Relaxed structures: Pm-3m Rb3AuO(110) on Fm-3m Rb2O(110)

3 cells of Rb3AuO(110) on 4 of Rb2O(110), with [1-11] along [1-10]; the film is strained by +0.2% and +0.2% in the plane and −0.1% along its normal. The learned potential PET-MAD placed the film on the substrate, for up to three pairs of terminations. DFT then relaxed up to 6 Å on each side of the interface, with the rest of the substrate held and the rest of the film rigid, and the same atoms of each slab alone.

The interface (18 Au, 50 O and 118 Rb atoms), relaxed in r2SCAN+rVV10:
186
Lattice="9.4834 0 0 0 13.4116 0 0 0 56" pbc="T T F"
Rb 0.004 1.752 7.58
Rb 4.746 1.752 7.58
Rb 4.738 4.96 7.581
Rb 9.48 4.96 7.581
Rb 0.004 8.457 7.58
Rb 4.746 8.457 7.58
Rb 4.738 11.666 7.581
Rb 9.48 11.666 7.581
O 2.362 3.351 7.944
O 7.104 3.351 7.944
O 2.362 10.057 7.944
O 7.104 10.057 7.944
O 4.736 0 9.893
O 9.478 0 9.893
O 4.736 6.706 9.893
O 9.478 6.706 9.893
Rb 2.371 1.66 10.08
Rb 7.113 1.66 10.08
Rb 2.368 5.045 10.076
Rb 7.11 5.045 10.076
Rb 2.371 8.366 10.08
Rb 7.113 8.366 10.08
Rb 2.368 11.751 10.076
Rb 7.11 11.751 10.076
Rb 0 1.676 12.454
Rb 4.742 1.676 12.454
O 2.371 3.353 12.454
O 7.113 3.353 12.454
Rb 0 5.029 12.454
Rb 4.742 5.029 12.454
Rb 0 8.382 12.454
Rb 4.742 8.382 12.454
O 2.371 10.059 12.454
O 7.113 10.059 12.454
Rb 0 11.735 12.454
Rb 4.742 11.735 12.454
O 0 0 14.825
O 4.742 0 14.825
Rb 2.371 1.676 14.825
Rb 7.113 1.676 14.825
Rb 2.371 5.029 14.825
Rb 7.113 5.029 14.825
O 0 6.706 14.825
O 4.742 6.706 14.825
Rb 2.371 8.382 14.825
Rb 7.113 8.382 14.825
Rb 2.371 11.735 14.825
Rb 7.113 11.735 14.825
Rb 0 1.676 17.196
Rb 4.742 1.676 17.196
O 2.371 3.353 17.196
O 7.113 3.353 17.196
Rb 0 5.029 17.196
Rb 4.742 5.029 17.196
Rb 0 8.382 17.196
Rb 4.742 8.382 17.196
O 2.371 10.059 17.196
O 7.113 10.059 17.196
Rb 0 11.735 17.196
Rb 4.742 11.735 17.196
O 0 0 19.567
O 4.742 0 19.567
Rb 2.371 1.676 19.567
Rb 7.113 1.676 19.567
Rb 2.371 5.029 19.567
Rb 7.113 5.029 19.567
O 0 6.706 19.567
O 4.742 6.706 19.567
Rb 2.371 8.382 19.567
Rb 7.113 8.382 19.567
Rb 2.371 11.735 19.567
Rb 7.113 11.735 19.567
Rb 0.001 5.014 21.796
O 7.004 10.103 21.934
Rb 9.368 1.72 21.969
O 7.074 3.508 21.971
Rb 4.645 4.985 21.978
Rb 4.846 8.321 22.009
Rb 9.268 8.425 21.959
O 2.451 9.902 21.967
Rb 0.223 11.725 21.995
Rb 4.64 11.714 21.97
Rb 4.971 1.645 22.06
O 2.424 3.246 22.075
O 9.436 6.68 24.003
O 9.427 0.025 24.067
Rb 2.464 1.264 24.189
Rb 7.142 5.171 24.184
Rb 2.221 8.451 24.19
Rb 7.231 11.623 24.176
Rb 2.094 5.042 24.277
O 5.042 13.314 24.343
O 4.563 6.5 24.547
Rb 7.249 1.503 24.959
Rb 6.468 8.38 25.258
Rb 3.594 11.458 25.496
Rb 4.369 4.168 26.276
Rb 0.117 6.706 26.539
Rb 0.408 12.775 26.475
Rb 3.797 7.454 27.237
O 5.149 9.933 27.186
O 2.14 5.125 27.365
Rb 6.104 12.536 27.533
O 8.135 0.901 27.664
Rb 0.286 3.088 27.719
Au 3.195 1.016 27.944
Au 0.511 9.702 27.933
Au 6.871 5.481 28.042
Rb 6.495 2.187 29.4
Rb 6.724 8.926 29.358
Rb 3.396 10.895 29.46
Rb 3.294 4.308 29.731
Rb 0.463 6.513 29.834
Rb 0.081 13.324 29.827
Rb 3.461 0.934 31.483
Au 0.3 3.169 31.483
O 5.042 3.169 31.483
Rb 6.622 5.404 31.483
Au 3.461 7.639 31.483
O 8.203 7.639 31.483
Rb 0.3 9.875 31.483
O 1.881 12.11 31.483
Au 6.622 12.11 31.483
Rb 6.622 2.051 33.412
Rb 3.461 4.287 33.412
Rb 0.3 6.522 33.412
Rb 6.622 8.757 33.412
Rb 3.461 10.992 33.412
Rb 0.3 13.228 33.412
Au 3.461 0.934 35.342
O 8.203 0.934 35.342
Rb 0.3 3.169 35.342
O 1.881 5.404 35.342
Au 6.622 5.404 35.342
Rb 3.461 7.639 35.342
Au 0.3 9.875 35.342
O 5.042 9.875 35.342
Rb 6.622 12.11 35.342
Rb 6.622 2.051 37.272
Rb 3.461 4.287 37.272
Rb 0.3 6.522 37.272
Rb 6.622 8.757 37.272
Rb 3.461 10.992 37.272
Rb 0.3 13.228 37.272
Rb 3.461 0.934 39.201
Au 0.3 3.169 39.201
O 5.042 3.169 39.201
Rb 6.622 5.404 39.201
Au 3.461 7.639 39.201
O 8.203 7.639 39.201
Rb 0.3 9.875 39.201
O 1.881 12.11 39.201
Au 6.622 12.11 39.201
Rb 6.622 2.051 41.131
Rb 3.461 4.287 41.131
Rb 0.3 6.522 41.131
Rb 6.622 8.757 41.131
Rb 3.461 10.992 41.131
Rb 0.3 13.228 41.131
Au 3.461 0.934 43.06
O 8.203 0.934 43.06
Rb 0.3 3.169 43.06
O 1.881 5.404 43.06
Au 6.622 5.404 43.06
Rb 3.461 7.639 43.06
Au 0.3 9.875 43.06
O 5.042 9.875 43.06
Rb 6.622 12.11 43.06
Rb 6.404 2.2 44.709
Rb 0.082 6.671 44.709
Rb 3.243 11.141 44.709
Rb 3.277 4.415 45.224
Rb 6.438 8.886 45.224
Rb 0.116 13.356 45.224
Au 0.044 3.351 46.645
Au 3.205 7.821 46.645
Au 6.367 12.292 46.645
O 5.137 3.1 46.916
O 8.298 7.571 46.916
O 1.976 12.041 46.916
Rb 3.1 1.189 46.981
Rb 6.261 5.66 46.981
Rb 9.422 10.13 46.981
Rb 6.798 1.93 48.389
Rb 0.476 6.401 48.389
Rb 3.637 10.871 48.389

The strained slab of Pm-3m Rb3AuO(110) alone (18 Au, 18 O and 54 Rb atoms), relaxed in r2SCAN+rVV10:
90
Lattice="9.4834 0 0 0 13.4116 0 0 0 35.84" pbc="T T F"
Rb 3.628 4.161 6.867
Rb 6.809 8.619 6.886
Rb 0.482 13.1 6.879
Rb 9.379 3.444 8.215
Rb 3.061 7.919 8.204
Rb 6.225 12.383 8.197
O 8.266 0.882 8.278
O 1.939 5.354 8.276
O 5.108 9.822 8.278
Au 3.165 1.141 8.586
Au 6.318 5.6 8.588
Au 0.006 10.082 8.591
Rb 6.397 2.195 9.97
Rb 0.085 6.67 9.976
Rb 3.248 11.142 9.978
Rb 3.194 4.459 10.492
Rb 6.348 8.934 10.502
Rb 0.025 13.404 10.501
Rb 3.421 0.949 12.141
Au 0.26 3.185 12.141
O 5.002 3.185 12.141
Rb 6.582 5.42 12.141
Au 3.421 7.655 12.141
O 8.163 7.655 12.141
Rb 0.26 9.89 12.141
O 1.841 12.126 12.141
Au 6.582 12.126 12.141
Rb 6.582 2.067 14.07
Rb 3.421 4.302 14.07
Rb 0.26 6.537 14.07
Rb 6.582 8.773 14.07
Rb 3.421 11.008 14.07
Rb 0.26 13.243 14.07
Au 3.421 0.949 16
O 8.163 0.949 16
Rb 0.26 3.185 16
O 1.841 5.42 16
Au 6.582 5.42 16
Rb 3.421 7.655 16
Au 0.26 9.89 16
O 5.002 9.89 16
Rb 6.582 12.126 16
Rb 6.582 2.067 17.929
Rb 3.421 4.302 17.929
Rb 0.26 6.537 17.929
Rb 6.582 8.773 17.929
Rb 3.421 11.008 17.929
Rb 0.26 13.243 17.929
Rb 3.421 0.949 19.859
Au 0.26 3.185 19.859
O 5.002 3.185 19.859
Rb 6.582 5.42 19.859
Au 3.421 7.655 19.859
O 8.163 7.655 19.859
Rb 0.26 9.89 19.859
O 1.841 12.126 19.859
Au 6.582 12.126 19.859
Rb 6.582 2.067 21.788
Rb 3.421 4.302 21.788
Rb 0.26 6.537 21.788
Rb 6.582 8.773 21.788
Rb 3.421 11.008 21.788
Rb 0.26 13.243 21.788
Au 3.421 0.949 23.718
O 8.163 0.949 23.718
Rb 0.26 3.185 23.718
O 1.841 5.42 23.718
Au 6.582 5.42 23.718
Rb 3.421 7.655 23.718
Au 0.26 9.89 23.718
O 5.002 9.89 23.718
Rb 6.582 12.126 23.718
Rb 6.364 2.216 25.367
Rb 0.041 6.686 25.367
Rb 3.203 11.157 25.367
Rb 3.237 4.431 25.881
Rb 6.398 8.902 25.881
Rb 0.076 13.372 25.881
Au 0.004 3.367 27.303
Au 3.165 7.837 27.303
Au 6.326 12.308 27.303
Rb 3.06 1.205 27.639
O 5.097 3.116 27.573
Rb 6.221 5.676 27.639
O 8.258 7.586 27.573
Rb 9.382 10.146 27.639
O 1.935 12.057 27.573
Rb 6.758 1.946 29.047
Rb 0.436 6.417 29.047
Rb 3.597 10.887 29.047
